Relaxed structures from a DFT study of interstitial O in amorphous Ga-Zn oxide (Ga:Zn = 5:1)

They can include metastable forms and reference structures, such as a clean host or a free molecule. Learned potentials proposed many of the starting structures, and made any amorphous part.

A periodic cell (Ga60O103Zn12), relaxed in r2SCAN:
175
Lattice="12.78 0 0 0 12.78 0 0 0 12.78" pbc="T T T"
O 12.06 0.024 0.011
Zn 9.542 3.881 0.164
O 1.877 4.498 0.311
O 12.13 5.41 0.271
Ga 9.928 8.654 0.267
Ga 1.035 6.126 0.392
O 6.669 5.296 0.56
O 10.692 10.369 0.616
O 4.938 2.247 0.749
Ga 7.14 9.243 0.652
O 0.653 9.659 0.811
O 8.234 2.454 0.85
O 11.03 2.705 0.918
Ga 0.238 3.371 0.872
O 8.336 7.828 0.889
O 2.237 12.529 0.958
Zn 4.805 4.332 1.27
Ga 0.507 0.069 1.447
Ga 8 12.366 1.41
Zn 4.027 0.53 1.509
O 9.543 5.281 1.515
Ga 7.971 6.152 1.501
Ga 4.458 7.516 1.524
Ga 6.559 2.261 1.631
O 11.002 8.172 1.779
O 7.712 10.595 1.851
O 1.359 6.934 2.005
O 0.733 1.851 2.095
O 3.914 5.896 2.122
O 6.037 8.3 2.051
Ga 1.476 8.768 2.138
O 9.487 0.284 2.232
O 3.331 8.894 2.173
O 6.673 0.548 2.277
Ga 9.708 2.167 2.256
Zn 10.956 6.317 2.278
Ga 11.615 9.946 2.257
O 0.667 4.468 2.417
O 12.302 11.845 2.638
O 5.965 3.559 2.8
O 4.488 11.966 2.942
O 12.153 4.591 3.098
O 3.727 1.808 3.227
O 7.264 6.16 3.219
Ga 2.269 5.81 3.29
O 0.269 9.255 3.422
Ga 1.961 1.852 3.513
O 8.763 3.32 3.494
Ga 8.467 10.387 3.518
O 10.266 10.61 3.5
Ga 10.783 12.486 3.558
O 10.996 1.688 3.662
Ga 6.697 7.874 3.793
Ga 7.191 4.453 3.943
Ga 5.901 12.763 3.947
Ga 3.802 9.001 3.979
Ga 12.184 2.957 4.102
O 3.22 4.389 4.118
O 8.373 8.652 4.118
O 10.766 6.583 4.285
Ga 3.259 11.986 4.298
Ga 4.722 2.93 4.368
O 7.41 11.652 4.429
O 1.713 0.218 4.453
O 3.196 7.3 4.503
O 5.5 9.281 4.542
O 2.649 10.265 4.634
O 6.255 1.658 4.792
O 1.065 2.809 4.798
O 1.102 5.689 4.934
Zn 4.556 5.921 4.96
Ga 0.88 9.801 5.049
Ga 9.831 7.933 5.082
Ga 9.493 3.621 5.169
O 5.7 4.376 5.17
Ga 12.066 5.637 5.167
O 10.361 12.445 5.423
O 11.273 3.926 5.455
O 8.254 4.899 5.535
O 6.167 7.133 5.518
O 4.538 12.56 5.49
Ga 2.179 4.179 5.701
O 11.156 8.915 5.921
O 0.076 11.179 5.871
Ga 0.808 0.043 6.13
O 3.684 2.652 6.095
O 9.025 2.165 6.174
O 1.078 8.32 6.171
Ga 7.54 11.423 6.239
Ga 7.214 1.653 6.388
Ga 5.571 8.862 6.425
Zn 10.902 10.818 6.415
Ga 7.447 6.193 6.542
Ga 2.548 7.202 6.545
Ga 10.413 1.018 6.619
O 3.373 5.531 6.621
O 8.864 7.416 6.615
O 8.91 10.302 6.613
O 12.311 1.343 6.73
Ga 3.891 0.939 6.785
O 11.896 6.207 6.996
O 3.864 8.5 7.013
O 6.051 10.588 6.957
Zn 5.044 4.233 7.121
Ga 12.28 8.007 7.061
O 2.239 0.103 7.275
O 7.234 0.063 7.309
O 1.318 4.029 7.362
O 6.319 2.73 7.483
Ga 8.435 8.896 7.674
Ga 0.033 2.743 7.887
O 6.323 5.673 7.909
O 6.69 8.345 7.944
O 11.676 11.369 8.272
O 4.514 0.314 8.432
O 9.915 0.919 8.383
O 11.228 3.562 8.455
Ga 11.208 5.394 8.509
Ga 5.751 11.675 8.46
O 2.018 7.477 8.574
O 1.8 10.319 8.629
Ga 3.236 9.054 8.699
Ga 2.591 3.687 8.78
O 12.074 8.555 8.777
Ga 2.849 11.978 8.891
O 4.417 3.672 8.957
O 9.653 6.29 9.014
Ga 5.936 7.081 9.041
O 1.38 2.283 9.065
Ga 0.048 10.221 9.103
O 4.239 10.655 9.174
Zn 9.651 2.627 9.35
Ga 6.213 2.927 9.273
O 9.089 9.323 9.298
Ga 10.983 12.632 9.388
O 7.98 3.704 9.501
O 4.518 8.009 9.81
Zn 10.446 8.071 9.77
Ga 1.259 6.518 9.921
O 12.256 5.913 9.983
O 6.917 11.405 9.987
O 2.189 4.943 10.116
Ga 8.436 5.365 10.081
O 12.16 0.902 10.28
O 6.875 6.378 10.523
Ga 8.567 10.604 10.531
O 2.047 12.544 10.457
Ga 1.255 1.44 10.708
O 6.33 1.85 10.72
O 10.124 11.658 10.741
O 12.687 10.25 10.984
O 9.77 2.053 11.231
O 2.891 2.31 11.254
O 9.678 5.013 11.403
Ga 4.473 8.935 11.435
Zn 4.65 1.684 11.649
Ga 2.867 4.083 11.623
Ga 11.215 5.999 11.593
O 10.774 7.777 11.63
O 2.85 9.771 11.615
Zn 7.975 1.575 11.709
O 1.264 7.31 11.678
Ga 6.122 11.705 11.68
Ga 5.742 5.938 11.934
Ga 1.124 9.184 11.916
Ga 11.411 1.611 11.956
O 0.261 2.526 11.997
O 4.564 4.574 11.998
Ga 11.441 11.25 12.027
O 8.466 9.645 12.056
Zn 2.817 11.74 12.064
O 4.611 12.54 12.179
O 5.785 9.938 12.276
O 7.627 12.526 12.409
O 4.698 7.412 12.474

A periodic cell (Ga60O103Zn12), relaxed in HSE06:
175
Lattice="12.78 0 0 0 12.78 0 0 0 12.78" pbc="T T T"
O 12.062 0.013 0.01
Zn 9.571 3.902 0.182
O 1.822 4.49 0.29
O 12.072 5.512 0.294
Ga 9.915 8.67 0.262
Ga 1.002 6.12 0.408
O 6.651 5.31 0.558
O 10.708 10.369 0.603
Ga 7.134 9.255 0.656
O 4.951 2.243 0.758
O 0.659 9.631 0.805
O 8.239 2.459 0.857
O 11.04 2.701 0.918
Ga 0.265 3.304 0.895
O 8.317 7.831 0.862
O 2.24 12.509 0.954
Zn 4.822 4.339 1.28
Ga 0.514 0.043 1.439
Ga 8.004 12.369 1.415
Zn 4.022 0.533 1.511
O 9.509 5.286 1.533
Ga 7.95 6.166 1.496
Ga 4.462 7.516 1.522
Ga 6.568 2.257 1.641
O 10.966 8.19 1.784
O 7.716 10.6 1.854
O 1.365 6.92 2.015
O 0.763 1.817 2.091
O 3.917 5.904 2.125
O 6.032 8.308 2.057
Ga 1.47 8.754 2.138
O 9.488 0.29 2.234
O 3.324 8.878 2.179
O 6.685 0.548 2.289
Ga 9.711 2.168 2.256
Zn 10.949 6.32 2.252
Ga 11.603 9.946 2.256
O 0.612 4.454 2.397
O 12.299 11.84 2.633
O 5.973 3.553 2.805
O 4.488 11.979 2.95
O 12.139 4.566 3.088
O 3.721 1.817 3.235
O 7.246 6.164 3.214
Ga 2.287 5.832 3.306
O 0.271 9.262 3.416
Ga 1.96 1.841 3.529
O 8.76 3.314 3.497
Ga 8.465 10.387 3.52
O 10.258 10.622 3.49
Ga 10.786 12.49 3.551
O 11.007 1.689 3.652
Ga 6.694 7.878 3.795
Ga 7.189 4.458 3.937
Ga 5.904 12.761 3.949
Ga 3.796 8.992 3.978
Ga 12.173 2.963 4.118
O 3.216 4.397 4.124
O 8.369 8.654 4.12
O 10.769 6.591 4.277
Ga 3.263 11.979 4.304
Ga 4.724 2.922 4.377
O 7.403 11.64 4.434
O 1.722 0.212 4.47
O 3.19 7.298 4.505
O 5.487 9.271 4.548
O 2.649 10.26 4.624
O 6.251 1.647 4.803
O 1.06 2.812 4.79
O 1.085 5.676 4.918
Zn 4.551 5.916 4.978
Ga 0.885 9.794 5.044
Ga 9.825 7.926 5.079
Ga 9.479 3.62 5.169
O 5.699 4.37 5.167
Ga 12.054 5.639 5.159
O 10.388 12.451 5.42
O 11.256 3.934 5.453
O 8.247 4.903 5.526
O 6.161 7.133 5.511
O 4.538 12.55 5.492
Ga 2.169 4.192 5.693
O 11.147 8.91 5.916
O 0.094 11.168 5.879
Ga 0.811 0.033 6.14
O 3.697 2.641 6.094
O 9.03 2.156 6.165
O 1.076 8.312 6.169
Ga 7.535 11.417 6.24
Ga 7.219 1.645 6.39
Ga 5.563 8.86 6.425
Zn 10.907 10.816 6.411
Ga 7.437 6.194 6.533
Ga 10.424 1.02 6.614
O 3.358 5.54 6.62
Ga 2.548 7.21 6.57
O 8.853 7.417 6.609
O 8.906 10.302 6.61
O 12.321 1.344 6.731
Ga 3.892 0.929 6.78
O 11.895 6.209 6.991
Ga 12.274 8.007 7.049
O 3.86 8.505 7.019
O 6.062 10.576 6.971
Zn 5.051 4.211 7.116
O 2.241 0.103 7.282
O 7.238 0.056 7.303
O 1.335 4.009 7.358
O 6.343 2.728 7.491
Ga 8.422 8.898 7.662
Ga 0.043 2.742 7.887
O 6.316 5.677 7.897
O 6.686 8.329 7.929
O 11.686 11.371 8.274
O 4.518 0.301 8.419
O 9.937 0.926 8.376
O 11.25 3.573 8.458
Ga 11.221 5.401 8.512
Ga 5.752 11.668 8.465
O 2.025 7.482 8.589
O 1.806 10.32 8.637
Ga 3.241 9.059 8.706
Ga 2.598 3.682 8.784
O 12.067 8.569 8.756
O 4.421 3.66 8.947
Ga 2.856 11.978 8.89
O 9.664 6.285 9.019
Ga 5.938 7.075 9.036
O 1.377 2.293 9.075
Ga 0.055 10.221 9.1
O 4.24 10.656 9.172
Ga 6.231 2.937 9.273
O 9.059 9.321 9.291
Zn 9.671 2.631 9.353
Ga 10.99 12.631 9.384
O 7.995 3.712 9.495
Zn 10.438 8.086 9.746
O 4.532 8.016 9.809
Ga 1.268 6.517 9.933
O 12.261 5.931 9.986
O 6.918 11.411 9.992
O 2.195 4.942 10.111
Ga 8.445 5.366 10.086
O 12.168 0.884 10.287
O 6.863 6.355 10.514
Ga 8.566 10.604 10.527
O 2.064 12.552 10.452
Ga 1.263 1.437 10.706
O 6.339 1.882 10.729
O 10.133 11.643 10.725
O 12.701 10.244 10.979
O 9.784 2.042 11.228
O 2.894 2.319 11.252
O 9.68 5.027 11.409
Ga 4.479 8.936 11.435
Ga 2.849 4.086 11.628
Ga 11.201 6.042 11.582
O 10.74 7.808 11.609
O 2.857 9.763 11.61
Zn 7.983 1.585 11.722
Zn 4.658 1.694 11.657
O 1.27 7.303 11.686
Ga 6.132 11.709 11.686
Ga 5.729 5.939 11.93
Ga 1.134 9.175 11.914
Ga 11.417 1.597 11.955
O 0.268 2.498 12.008
O 4.533 4.595 12.017
Ga 11.45 11.243 12.014
O 8.46 9.674 12.065
Zn 2.834 11.737 12.056
O 4.622 12.545 12.17
O 5.786 9.943 12.273
O 7.624 12.536 12.421
O 4.709 7.422 12.476

A periodic cell (Ga60O103Zn12, charge -1, net moment 1 μB), relaxed in r2SCAN:
175
Lattice="12.78 0 0 0 12.78 0 0 0 12.78" pbc="T T T"
Zn 9.489 3.856 0.166
Ga 9.958 8.688 0.235
O 12.03 5.357 0.302
Ga 0.925 6.085 0.428
O 6.788 5.177 0.462
O 1.749 4.432 0.567
O 10.798 10.377 0.58
O 4.989 2.215 0.71
Ga 7.192 9.239 0.654
O 0.705 9.442 0.705
O 8.256 2.385 0.799
O 8.351 7.78 0.777
O 10.974 2.651 0.912
O 2.27 12.591 0.942
Ga 0.057 3.386 0.961
Zn 4.893 4.294 1.3
Ga 8.063 12.338 1.349
Ga 0.558 0.135 1.468
Zn 4.068 0.527 1.476
Ga 7.982 6.135 1.458
Ga 6.603 2.189 1.581
O 9.541 5.227 1.552
Ga 4.577 7.517 1.568
O 10.963 8.192 1.782
O 7.811 10.584 1.832
O 1.248 6.769 2.099
O 6.114 8.392 2.085
Ga 1.494 8.637 2.099
O 9.525 0.233 2.22
O 0.771 1.919 2.164
Ga 9.687 2.106 2.249
Zn 10.891 6.352 2.244
O 3.338 8.791 2.179
Ga 11.685 9.944 2.219
O 6.729 0.488 2.254
O 4.346 5.892 2.277
O 12.363 11.861 2.618
O 12.633 4.343 2.7
O 6.044 3.47 2.766
O 4.531 11.935 2.896
O 3.825 1.788 3.199
O 7.304 6.186 3.182
Ga 1.383 5.353 3.27
O 8.719 3.256 3.443
O 0.318 9.248 3.367
Ga 8.542 10.387 3.508
O 10.342 10.597 3.484
O 11.007 1.67 3.636
Ga 2.074 1.985 3.563
Ga 10.844 12.469 3.561
O 2.754 4.269 3.817
Ga 6.713 7.895 3.83
Ga 12.248 2.949 3.921
Ga 7.158 4.492 3.893
Ga 5.961 12.676 3.91
Ga 3.804 9.023 3.984
O 8.417 8.657 4.099
O 10.726 6.559 4.235
Ga 3.286 12.012 4.237
Zn 4.214 5.731 4.255
O 1.782 0.278 4.401
Ga 4.909 2.752 4.369
O 7.447 11.599 4.443
O 3.211 7.397 4.593
O 5.49 9.311 4.58
O 2.661 10.315 4.598
O 6.369 1.578 4.778
O 0.997 2.71 4.901
O 5.537 4.435 4.975
O 0.852 5.638 5.027
Ga 0.893 9.837 5.008
Ga 9.437 3.534 5.1
Ga 9.862 7.961 5.074
O 11.221 3.88 5.245
Ga 11.84 5.611 5.317
O 10.367 12.422 5.417
O 4.573 12.571 5.442
O 8.176 4.809 5.515
O 6.231 7.176 5.519
Ga 2.151 4.094 5.708
O 0.084 11.264 5.751
O 3.688 2.636 5.929
O 11.228 8.889 5.892
Ga 0.845 0.111 6.066
O 9.043 2.136 6.207
O 1.137 8.402 6.16
O 3.363 5.426 6.35
Ga 7.525 11.343 6.256
Ga 7.247 1.609 6.426
Ga 2.617 7.169 6.389
Zn 10.966 10.793 6.425
Ga 7.452 6.193 6.505
Ga 5.543 8.788 6.452
Ga 10.445 0.983 6.622
O 8.913 7.372 6.6
O 8.932 10.258 6.611
Ga 3.917 0.967 6.722
O 12.313 1.324 6.791
Zn 4.986 4.371 6.974
O 11.692 6.228 7.036
Ga 12.383 7.952 7.049
O 6.016 10.546 6.985
O 2.236 0.291 7.249
O 3.867 8.378 7.209
O 7.236 0.01 7.318
O 6.236 2.74 7.368
O 1.346 3.998 7.402
Ga 8.48 8.842 7.68
Ga 0.059 2.714 7.939
O 6.318 5.661 7.873
O 1.551 6.699 8.042
O 6.736 8.316 7.956
O 11.766 11.329 8.253
O 4.532 0.335 8.372
O 9.936 0.856 8.383
O 11.238 3.559 8.443
O 1.871 10.535 8.36
Ga 5.766 11.677 8.469
Ga 11.198 5.388 8.595
O 12.064 8.593 8.707
Ga 3.255 9.204 8.8
Ga 2.575 3.752 8.888
O 4.404 3.753 8.868
Ga 2.857 12.103 8.856
Ga 5.945 7.065 9.034
O 9.643 6.298 9.068
Ga 0.212 10.172 9.061
O 1.38 2.34 9.167
Ga 6.191 3.007 9.164
Zn 9.666 2.585 9.305
O 9.109 9.316 9.306
O 4.26 10.747 9.286
O 8.003 3.694 9.384
Ga 11.062 12.582 9.357
O 4.598 8.03 9.842
Zn 10.509 8.098 9.759
O 1.835 8.392 9.772
O 12.257 5.922 10.034
Ga 1.286 6.591 9.957
O 6.968 11.417 9.973
Ga 8.424 5.329 10.076
O 12.178 0.912 10.268
O 2.188 4.978 10.255
O 6.837 6.279 10.503
Ga 8.63 10.624 10.524
O 2.093 12.597 10.468
O 6.309 1.949 10.643
O 10.212 11.638 10.736
Ga 1.251 1.458 10.783
O 0.046 10.277 10.943
O 9.764 2.042 11.192
O 2.871 2.348 11.349
O 9.647 4.986 11.416
Ga 4.544 8.921 11.469
Zn 7.95 1.584 11.624
Zn 4.656 1.71 11.606
Ga 11.178 5.99 11.594
O 10.793 7.777 11.623
Ga 6.148 11.693 11.655
Ga 2.742 4.093 11.812
O 1.28 7.17 11.832
Ga 1.283 9.072 11.751
O 2.992 9.803 11.817
Ga 11.399 1.589 11.931
O 0.22 2.556 12.044
Ga 5.738 5.888 11.952
Ga 11.586 11.231 11.99
O 4.441 4.635 12.14
O 8.532 9.698 12.072
Zn 2.858 11.745 12.067
O 4.655 12.566 12.137
O 5.864 9.944 12.28
O 7.652 12.542 12.364
O 4.814 7.412 12.523
O 12.134 0.037 12.777

A periodic cell (Ga60O103Zn12, charge -1, net moment 1 μB), relaxed in HSE06:
175
Lattice="12.78 0 0 0 12.78 0 0 0 12.78" pbc="T T T"
O 12.121 0.03 -0.001
Zn 9.5 3.876 0.19
Ga 9.961 8.691 0.233
O 12.035 5.337 0.28
Ga 0.917 6.074 0.432
O 6.786 5.196 0.462
O 1.744 4.426 0.554
O 10.817 10.367 0.567
O 4.998 2.215 0.716
Ga 7.196 9.252 0.66
O 0.721 9.426 0.689
O 8.254 2.393 0.8
O 8.35 7.796 0.788
O 10.971 2.652 0.908
O 2.265 12.596 0.94
Ga 0.058 3.379 0.954
Zn 4.9 4.299 1.3
Ga 8.06 12.345 1.354
Ga 0.553 0.134 1.458
Zn 4.057 0.539 1.481
Ga 7.969 6.153 1.46
Ga 6.607 2.191 1.59
O 9.531 5.258 1.558
Ga 4.585 7.522 1.566
O 10.961 8.207 1.784
O 7.812 10.593 1.836
O 1.241 6.76 2.099
O 6.115 8.4 2.092
Ga 1.49 8.627 2.086
O 9.52 0.24 2.22
O 0.77 1.909 2.162
Ga 9.687 2.107 2.245
O 3.334 8.776 2.182
Ga 11.682 9.954 2.219
O 6.735 0.494 2.263
O 4.357 5.901 2.272
Zn 10.854 6.386 2.28
O 12.358 11.867 2.612
O 12.637 4.331 2.689
O 6.046 3.469 2.769
O 4.528 11.954 2.905
O 3.809 1.804 3.204
O 7.297 6.193 3.184
Ga 1.366 5.347 3.271
O 8.717 3.261 3.434
O 0.327 9.261 3.355
Ga 8.541 10.391 3.508
O 10.335 10.611 3.471
O 11.008 1.675 3.624
Ga 2.059 1.967 3.565
Ga 10.842 12.477 3.551
O 2.748 4.29 3.823
Ga 6.713 7.904 3.835
Ga 12.242 2.955 3.915
Ga 7.148 4.498 3.89
Ga 5.962 12.678 3.912
Ga 3.804 9.023 3.976
O 8.415 8.666 4.108
Zn 4.202 5.724 4.243
Ga 3.288 12.01 4.246
O 10.715 6.571 4.26
O 1.785 0.274 4.419
Ga 4.904 2.747 4.377
O 7.441 11.593 4.447
O 3.22 7.404 4.594
O 5.481 9.304 4.587
O 2.664 10.313 4.589
O 6.36 1.573 4.784
O 0.994 2.721 4.884
O 5.532 4.43 4.97
O 0.833 5.631 5.021
Ga 0.903 9.828 5.002
Ga 9.424 3.533 5.091
Ga 9.844 7.965 5.095
O 11.205 3.887 5.228
Ga 11.83 5.609 5.325
O 10.393 12.429 5.412
O 4.57 12.57 5.444
O 8.169 4.812 5.506
O 6.238 7.188 5.522
Ga 2.153 4.096 5.702
O 0.102 11.247 5.762
O 3.69 2.626 5.933
O 11.214 8.893 5.893
Ga 0.847 0.094 6.079
O 9.044 2.128 6.189
O 1.13 8.388 6.155
O 3.355 5.43 6.347
Ga 7.517 11.338 6.257
Ga 7.247 1.605 6.426
Ga 2.627 7.173 6.374
Zn 10.969 10.799 6.427
Ga 7.445 6.192 6.502
Ga 5.532 8.786 6.456
Ga 10.455 0.989 6.612
O 8.9 7.374 6.614
O 8.921 10.257 6.618
Ga 3.911 0.957 6.724
O 12.324 1.327 6.784
Zn 4.982 4.37 6.973
O 11.698 6.234 7.039
Ga 12.367 7.965 7.039
O 6.018 10.54 6.992
O 3.859 8.377 7.217
O 7.237 0.007 7.309
O 2.238 0.279 7.256
O 6.253 2.743 7.37
O 1.362 3.982 7.397
Ga 8.462 8.848 7.686
Ga 0.068 2.716 7.93
O 6.313 5.67 7.867
O 1.558 6.687 8.047
O 6.725 8.317 7.958
O 11.767 11.33 8.256
O 4.533 0.317 8.364
O 9.956 0.864 8.371
O 11.255 3.567 8.437
O 1.869 10.527 8.378
Ga 5.762 11.665 8.474
Ga 11.21 5.391 8.597
O 12.066 8.597 8.699
Ga 3.247 9.196 8.814
Ga 2.58 3.743 8.891
O 4.406 3.74 8.859
Ga 2.861 12.092 8.86
Ga 5.947 7.064 9.037
O 9.656 6.287 9.079
Ga 0.208 10.174 9.065
O 1.372 2.348 9.171
Ga 6.2 3.011 9.161
Zn 9.679 2.589 9.304
O 9.099 9.305 9.309
O 4.257 10.738 9.282
O 8.011 3.699 9.379
Ga 11.061 12.584 9.355
O 4.606 8.03 9.849
Zn 10.51 8.094 9.757
O 1.836 8.383 9.791
O 12.262 5.926 10.037
Ga 1.289 6.59 9.981
O 6.97 11.414 9.977
Ga 8.429 5.325 10.08
O 2.196 4.978 10.248
O 12.186 0.892 10.274
O 6.835 6.265 10.497
Ga 8.632 10.617 10.524
O 2.108 12.604 10.467
O 6.316 1.968 10.643
O 10.216 11.625 10.724
Ga 1.258 1.457 10.778
O 0.053 10.275 10.942
O 9.775 2.02 11.18
O 2.879 2.36 11.331
O 9.648 4.979 11.418
Ga 4.554 8.925 11.472
Zn 7.957 1.587 11.629
Zn 4.664 1.713 11.611
Ga 11.175 5.984 11.591
O 10.775 7.763 11.625
Ga 1.305 9.064 11.737
Ga 6.156 11.694 11.659
Ga 2.747 4.096 11.807
O 1.284 7.159 11.845
O 3.007 9.803 11.823
Ga 11.403 1.579 11.926
Ga 5.737 5.893 11.95
Ga 11.592 11.228 11.979
O 0.227 2.53 12.052
O 4.438 4.648 12.144
O 8.538 9.705 12.077
Zn 2.87 11.746 12.068
O 4.666 12.568 12.132
O 5.877 9.945 12.276
O 7.649 12.546 12.373
O 4.832 7.421 12.526

A periodic cell (Ga60O103Zn12, charge -2), relaxed in r2SCAN:
175
Lattice="12.78 0 0 0 12.78 0 0 0 12.78" pbc="T T T"
O 12.12 0.048 0.003
Zn 9.502 3.872 0.185
Ga 9.954 8.684 0.217
O 12.024 5.344 0.288
Ga 0.914 6.102 0.399
O 1.751 4.453 0.519
O 6.789 5.171 0.469
O 10.795 10.38 0.566
O 5.009 2.242 0.703
Ga 7.192 9.241 0.667
O 0.704 9.435 0.682
O 8.266 2.388 0.799
O 8.342 7.773 0.768
O 10.973 2.654 0.915
Ga 0.058 3.415 0.939
O 2.267 12.62 0.938
Zn 4.877 4.286 1.289
Ga 8.072 12.334 1.355
Ga 0.552 0.152 1.464
Zn 4.076 0.543 1.462
Ga 7.974 6.137 1.47
Ga 6.617 2.197 1.586
O 9.533 5.23 1.576
Ga 4.592 7.52 1.597
O 10.956 8.192 1.758
O 7.823 10.58 1.843
O 1.245 6.772 2.081
O 6.13 8.4 2.114
Ga 1.497 8.644 2.077
O 9.53 0.226 2.227
O 0.77 1.934 2.151
O 3.337 8.762 2.226
Ga 11.686 9.941 2.193
O 6.74 0.492 2.255
Ga 9.697 2.098 2.252
O 4.362 5.884 2.283
Zn 10.874 6.369 2.259
O 12.366 11.868 2.609
O 12.639 4.349 2.684
O 6.054 3.472 2.771
O 4.541 11.945 2.87
O 3.834 1.807 3.167
O 7.303 6.188 3.196
Ga 1.378 5.371 3.266
O 0.304 9.253 3.333
O 8.721 3.243 3.447
Ga 2.083 1.982 3.541
Ga 8.557 10.37 3.518
O 10.354 10.586 3.476
O 11.015 1.659 3.639
Ga 10.853 12.456 3.573
O 2.75 4.28 3.81
Ga 12.255 2.95 3.898
Ga 7.165 4.492 3.902
Ga 6.727 7.901 3.862
Ga 5.964 12.664 3.905
Ga 3.763 8.969 4.049
O 8.438 8.652 4.136
O 10.72 6.572 4.234
Ga 3.289 11.984 4.205
Zn 4.219 5.717 4.269
O 1.804 0.277 4.378
Ga 4.92 2.746 4.36
O 7.442 11.578 4.445
O 5.462 9.29 4.609
O 2.633 10.31 4.567
O 3.217 7.342 4.661
O 6.371 1.562 4.779
O 1 2.692 4.875
O 5.547 4.427 4.979
O 0.838 5.625 5.022
Ga 0.846 9.839 4.988
Ga 9.445 3.521 5.103
Ga 9.918 7.98 5.137
O 11.224 3.878 5.22
Ga 11.827 5.617 5.319
O 10.346 12.389 5.42
O 4.57 12.543 5.421
O 8.184 4.797 5.526
O 6.241 7.167 5.542
Ga 2.144 4.088 5.69
O 0.066 11.298 5.704
O 3.701 2.609 5.897
Ga 0.85 0.123 6.039
O 11.301 8.85 5.968
O 1.172 8.43 6.085
O 9.048 2.12 6.205
Ga 7.525 11.326 6.26
Ga 7.25 1.598 6.426
O 3.361 5.378 6.396
Zn 10.996 10.745 6.449
Ga 7.463 6.181 6.523
Ga 2.571 7.12 6.477
Ga 5.529 8.768 6.479
Ga 10.441 0.95 6.62
O 8.905 7.372 6.617
O 8.934 10.245 6.622
Ga 3.914 0.948 6.694
O 12.303 1.308 6.781
Zn 4.99 4.361 6.979
O 11.588 6.228 7.017
O 6.012 10.536 6.996
O 2.226 0.316 7.241
Ga 12.592 7.824 7.161
O 7.238 0 7.314
O 3.868 8.349 7.256
O 6.254 2.741 7.368
O 1.333 3.913 7.351
Ga 8.477 8.834 7.695
Ga 0.046 2.685 7.942
O 6.32 5.656 7.889
O 1.353 6.769 7.931
O 6.731 8.319 7.981
O 4.53 0.319 8.346
O 1.874 10.559 8.329
O 11.786 11.332 8.253
O 9.932 0.839 8.383
O 11.222 3.537 8.437
Ga 5.76 11.662 8.478
Ga 11.182 5.371 8.578
O 12.076 8.606 8.733
Ga 2.552 3.792 8.832
Ga 3.24 9.214 8.817
Ga 2.853 12.114 8.849
O 4.392 3.719 8.862
O 9.625 6.284 9.07
Ga 5.94 7.064 9.052
Ga 0.231 10.172 9.077
O 1.362 2.381 9.196
Ga 6.181 3.002 9.164
Zn 9.658 2.573 9.299
O 9.104 9.311 9.319
O 4.254 10.751 9.315
O 7.995 3.683 9.401
Ga 11.069 12.574 9.356
Zn 10.518 8.087 9.735
Ga 1.273 6.684 9.809
O 4.601 8.029 9.876
O 1.852 8.509 9.882
O 12.248 5.922 10.002
O 6.967 11.424 9.981
Ga 8.423 5.319 10.09
O 2.21 5.058 10.172
O 12.184 0.906 10.267
O 6.843 6.28 10.515
Ga 8.631 10.625 10.529
O 2.12 12.626 10.471
O 6.301 1.937 10.641
O 10.209 11.639 10.736
Ga 1.261 1.48 10.792
O 0.073 10.33 10.954
O 9.761 2.027 11.183
O 2.864 2.391 11.364
O 9.654 4.979 11.422
Ga 4.548 8.938 11.493
Zn 7.947 1.593 11.627
Zn 4.641 1.741 11.604
Ga 11.195 5.987 11.567
O 10.772 7.766 11.607
Ga 2.734 4.163 11.739
Ga 1.325 9.073 11.725
Ga 6.148 11.709 11.665
O 1.237 7.161 11.789
Ga 11.395 1.589 11.925
O 3.031 9.821 11.944
O 0.208 2.562 12.038
Ga 5.745 5.905 11.966
Ga 11.595 11.238 11.986
O 4.438 4.662 12.12
O 8.53 9.703 12.079
Zn 2.865 11.755 12.073
O 4.661 12.594 12.15
O 5.878 9.963 12.294
O 7.658 12.548 12.372
O 4.849 7.435 12.554
